Relaxed structures from a DFT study of one Cu atom on free-standing monolayer 1H-MoS2 with a 21.8° tilt boundary of pentagons and heptagons, with Mo-Mo bonds

They can include metastable forms and reference structures, such as a clean host or a free molecule. Learned potentials proposed many of the starting structures, and made any amorphous part.

A slab (CuMo40S80, net moment 1 μB), relaxed in r2SCAN+rVV10:
121
Lattice="16.932 0 0 0 20.971 0 0 0 17" pbc="T T F"
S 4.788 9.448 6.823
S 13.253 9.449 6.833
S 4.788 11.522 6.823
S 13.254 11.522 6.833
S 3.628 1.441 6.908
S 12.148 1.446 6.901
S 9.026 2.289 6.912
S 8.452 5.476 6.928
S 5.459 6.503 6.947
S 2.377 7.432 6.911
S 10.848 7.429 6.901
S 1.864 10.485 6.942
S 10.33 10.485 6.934
S 2.377 13.539 6.911
S 10.848 13.541 6.901
S 5.459 14.467 6.947
S 8.452 15.495 6.928
S 9.026 18.681 6.912
S 3.628 19.53 6.908
S 12.148 19.525 6.901
S 6.58 0 6.99
S 0.548 2.337 6.985
S 6.109 3.318 6.958
S 14.579 3.355 6.995
S 3 4.43 6.968
S 11.477 4.426 6.961
S 16.913 5.493 6.968
S 13.926 6.515 6.969
S 7.87 8.691 6.958
S 16.333 8.696 6.98
S 7.87 12.28 6.958
S 16.333 12.275 6.98
S 13.926 14.455 6.969
S 16.913 15.477 6.968
S 3 16.54 6.967
S 11.477 16.544 6.961
S 14.579 17.616 6.995
S 6.109 17.653 6.958
S 0.548 18.634 6.985
S 15.131 0 7.117
Mo 4.679 0 8.513
Mo 13.152 0 8.525
Mo 1.93 1.214 8.549
Mo 10.419 1.167 8.488
Mo 7.262 1.828 8.489
Mo 4.288 3.105 8.502
Mo 12.75 3.119 8.52
Mo 1.173 4.129 8.533
Mo 9.634 4.098 8.493
Mo 6.68 5.101 8.488
Mo 15.133 5.129 8.531
Mo 3.624 6.143 8.502
Mo 12.077 6.144 8.506
Mo 0.596 7.228 8.516
Mo 9.059 7.21 8.49
Mo 6.111 8.252 8.489
Mo 14.57 8.266 8.511
Mo 2.991 9.076 8.5
Mo 11.446 9.074 8.498
Mo 0.088 10.485 8.507
Mo 8.549 10.485 8.49
Mo 2.991 11.895 8.499
Mo 11.446 11.897 8.498
Mo 6.111 12.718 8.489
Mo 14.57 12.705 8.511
Mo 0.596 13.743 8.516
Mo 9.059 13.76 8.49
Mo 3.624 14.827 8.502
Mo 12.077 14.827 8.505
Mo 15.133 15.842 8.531
Mo 6.68 15.87 8.488
Mo 1.173 16.842 8.533
Mo 9.634 16.873 8.493
Mo 4.288 17.866 8.502
Mo 12.75 17.851 8.52
Mo 7.262 19.142 8.489
Mo 1.93 19.756 8.548
Mo 10.419 19.803 8.488
Mo 15.714 1.927 8.573
Mo 15.714 19.043 8.573
Cu 0.195 0 9.984
S 6.604 0 10.001
S 6.124 3.325 10.024
S 11.454 4.434 10.05
S 5.472 6.506 10.037
S 7.869 8.691 10.019
S 16.331 8.705 10.043
S 7.869 12.28 10.019
S 16.331 12.266 10.043
S 5.472 14.465 10.037
S 11.454 16.536 10.05
S 6.124 17.646 10.024
S 14.957 0 10.149
S 3.673 1.466 10.121
S 12.098 1.45 10.117
S 9.023 2.288 10.062
S 14.545 3.383 10.092
S 3.029 4.443 10.057
S 8.447 5.478 10.05
S 16.914 5.514 10.087
S 13.909 6.53 10.062
S 2.392 7.439 10.1
S 10.834 7.434 10.093
S 1.873 10.485 10.062
S 10.321 10.485 10.055
S 2.392 13.532 10.1
S 10.834 13.537 10.093
S 13.909 14.441 10.062
S 8.447 15.493 10.05
S 16.914 15.457 10.086
S 3.029 16.528 10.056
S 14.546 17.588 10.092
S 9.023 18.683 10.062
S 3.673 19.504 10.121
S 12.098 19.52 10.117
S 0.568 2.367 10.167
S 4.798 9.449 10.163
S 13.241 9.449 10.177
S 4.799 11.522 10.163
S 13.242 11.522 10.177
S 0.568 18.604 10.167

A slab (CuMo40S80, net moment 1 μB), relaxed in r2SCAN+rVV10:
121
Lattice="16.932 0 0 0 20.971 0 0 0 17" pbc="T T F"
S 4.815 9.436 6.848
S 13.278 9.448 6.829
S 4.817 11.533 6.848
S 13.278 11.522 6.829
S 3.626 1.435 6.896
S 12.115 1.445 6.893
S 9.008 2.293 6.908
S 8.445 5.479 6.925
S 5.45 6.462 6.927
S 2.384 7.425 6.905
S 10.851 7.43 6.897
S 1.887 10.485 6.932
S 10.367 10.485 6.912
S 2.385 13.545 6.905
S 10.852 13.541 6.897
S 5.451 14.507 6.928
S 8.446 15.492 6.924
S 9.009 18.678 6.908
S 3.626 19.535 6.896
S 12.115 19.526 6.893
S 6.571 0 6.984
S 0.539 2.305 6.993
S 6.095 3.308 6.954
S 14.57 3.33 6.992
S 2.988 4.42 6.96
S 11.469 4.427 6.955
S 16.921 5.473 6.964
S 13.937 6.503 6.965
S 7.872 8.711 6.969
S 16.354 8.69 6.974
S 7.874 12.261 6.968
S 16.354 12.281 6.974
S 13.938 14.468 6.965
S 16.922 15.497 6.964
S 2.989 16.55 6.96
S 11.47 16.544 6.955
S 14.571 17.641 6.992
S 6.096 17.662 6.954
S 0.54 18.666 6.993
S 15.07 0 7.085
Mo 4.673 0 8.512
Mo 13.116 0 8.518
Mo 1.964 1.202 8.549
Mo 10.393 1.168 8.484
Mo 7.247 1.825 8.486
Mo 4.271 3.099 8.499
Mo 12.735 3.11 8.513
Mo 1.176 4.107 8.53
Mo 9.626 4.098 8.487
Mo 6.67 5.083 8.483
Mo 15.139 5.105 8.523
Mo 3.622 6.124 8.498
Mo 12.083 6.14 8.498
Mo 0.605 7.214 8.51
Mo 9.06 7.211 8.484
Mo 6.079 8.189 8.483
Mo 14.591 8.256 8.503
Mo 3.001 9.069 8.494
Mo 11.465 9.076 8.491
Mo 0.109 10.485 8.5
Mo 8.618 10.487 8.482
Mo 3.002 11.901 8.493
Mo 11.466 11.895 8.491
Mo 14.591 12.715 8.503
Mo 6.081 12.78 8.483
Mo 0.606 13.757 8.51
Mo 9.061 13.761 8.484
Mo 3.623 14.846 8.498
Mo 12.084 14.831 8.498
Mo 6.671 15.887 8.483
Mo 15.14 15.866 8.523
Mo 1.177 16.863 8.53
Mo 9.627 16.873 8.487
Mo 4.272 17.871 8.499
Mo 12.736 17.861 8.512
Mo 7.247 19.146 8.486
Mo 1.964 19.769 8.549
Mo 10.393 19.802 8.484
Mo 15.689 1.886 8.572
Mo 15.69 19.085 8.571
Cu 0.188 0 9.961
S 6.597 0 10.001
S 6.112 3.316 10.021
S 11.448 4.436 10.042
S 8.442 5.482 10.042
S 5.464 6.467 10.047
S 7.871 8.712 9.996
S 16.351 8.7 10.034
S 7.873 12.26 9.996
S 16.352 12.271 10.034
S 5.465 14.503 10.046
S 8.443 15.49 10.042
S 11.449 16.535 10.042
S 6.112 17.654 10.021
S 14.92 0 10.142
S 3.675 1.462 10.133
S 12.068 1.45 10.115
S 9.006 2.294 10.059
S 14.536 3.361 10.079
S 3.018 4.435 10.059
S 16.918 5.497 10.08
S 13.92 6.518 10.051
S 2.398 7.434 10.095
S 10.838 7.435 10.083
S 4.825 9.436 10.125
S 1.894 10.485 10.059
S 10.358 10.486 10.062
S 4.827 11.533 10.125
S 2.399 13.536 10.095
S 10.84 13.536 10.083
S 13.921 14.453 10.051
S 16.919 15.473 10.08
S 3.019 16.535 10.059
S 14.536 17.61 10.079
S 9.006 18.677 10.059
S 3.676 19.509 10.133
S 12.069 19.52 10.114
S 0.551 2.336 10.171
S 13.266 9.449 10.166
S 13.266 11.522 10.166
S 0.551 18.635 10.171

A slab (CuMo40S80, net moment 1 μB), relaxed in r2SCAN+rVV10:
121
Lattice="16.932 0 0 0 20.971 0 0 0 17" pbc="T T F"
S 13.271 9.447 6.337
S 13.274 11.52 6.343
S 3.631 1.443 6.392
S 12.117 1.443 6.401
S 0.537 2.301 6.443
S 9.017 2.29 6.425
S 8.443 5.476 6.441
S 5.452 6.456 6.441
S 2.387 7.424 6.411
S 10.844 7.432 6.41
S 4.815 9.432 6.363
S 1.887 10.485 6.444
S 10.362 10.488 6.428
S 4.816 11.531 6.366
S 2.384 13.545 6.42
S 10.848 13.544 6.416
S 5.448 14.509 6.445
S 8.44 15.496 6.444
S 9.011 18.684 6.429
S 3.632 19.533 6.396
S 12.11 19.526 6.406
S 6.583 0 6.49
S 15.07 0.006 6.544
S 6.1 3.303 6.466
S 14.571 3.336 6.484
S 2.99 4.416 6.46
S 11.467 4.429 6.462
S 16.915 5.48 6.451
S 13.928 6.51 6.464
S 7.868 8.711 6.487
S 16.351 8.692 6.48
S 7.871 12.264 6.487
S 16.353 12.28 6.488
S 13.933 14.463 6.479
S 16.913 15.492 6.472
S 11.462 16.545 6.473
S 2.987 16.552 6.469
S 14.565 17.635 6.505
S 6.095 17.666 6.469
S 0.55 18.672 6.46
Mo 4.678 0.002 8.006
Mo 1.935 1.171 8.013
Mo 10.404 1.17 8.002
Mo 7.253 1.821 7.999
Mo 15.724 1.874 8.032
Mo 4.27 3.092 8.003
Mo 12.741 3.11 8.012
Mo 1.164 4.097 8.014
Mo 9.63 4.096 8.001
Mo 6.669 5.076 7.999
Mo 15.139 5.113 8.014
Mo 3.619 6.117 8.003
Mo 12.082 6.14 8.005
Mo 0.605 7.209 8.009
Mo 9.057 7.209 8
Mo 6.076 8.182 7.999
Mo 14.588 8.255 8.008
Mo 2.998 9.066 8.004
Mo 11.461 9.076 8.004
Mo 0.109 10.485 8.011
Mo 8.615 10.489 8
Mo 3 11.899 8.008
Mo 11.463 11.896 8.007
Mo 14.588 12.71 8.017
Mo 6.077 12.781 8.001
Mo 0.605 13.758 8.024
Mo 9.057 13.764 8.003
Mo 3.618 14.849 8.011
Mo 12.082 14.833 8.015
Mo 6.665 15.893 8.001
Mo 15.141 15.851 8.038
Mo 1.166 16.866 8.034
Mo 9.621 16.877 8.006
Mo 4.267 17.876 8.008
Mo 12.723 17.87 8.028
Mo 15.719 19.123 8.009
Mo 7.247 19.151 8.001
Mo 1.947 19.814 8.024
Mo 10.398 19.807 8.008
Mo 13.132 20.968 8.023
S 6.59 0.003 9.511
S 6.104 3.304 9.534
S 11.458 4.433 9.549
S 7.867 8.71 9.512
S 16.351 8.691 9.538
S 7.87 12.262 9.515
S 16.352 12.267 9.546
S 6.102 17.665 9.536
S 15.031 0.043 9.556
S 3.643 1.446 9.62
S 12.095 1.453 9.621
S 0.554 2.31 9.596
S 9.012 2.292 9.575
S 14.56 3.353 9.553
S 3.001 4.42 9.554
S 8.441 5.477 9.558
S 16.917 5.486 9.573
S 5.456 6.457 9.559
S 13.922 6.514 9.554
S 2.393 7.424 9.6
S 10.839 7.432 9.595
S 4.819 9.43 9.64
S 1.892 10.48 9.572
S 10.356 10.485 9.578
S 4.824 11.528 9.64
S 2.398 13.537 9.608
S 10.838 13.537 9.6
S 13.918 14.444 9.567
S 5.458 14.506 9.562
S 8.435 15.494 9.561
S 16.92 15.476 9.592
S 3.011 16.544 9.564
S 11.44 16.538 9.557
S 14.52 17.607 9.589
S 0.608 18.673 9.629
S 9.003 18.682 9.579
S 3.661 19.535 9.624
S 12.086 19.534 9.632
S 13.265 9.44 9.678
S 13.266 11.513 9.678
Cu 15.65 19.208 10.663
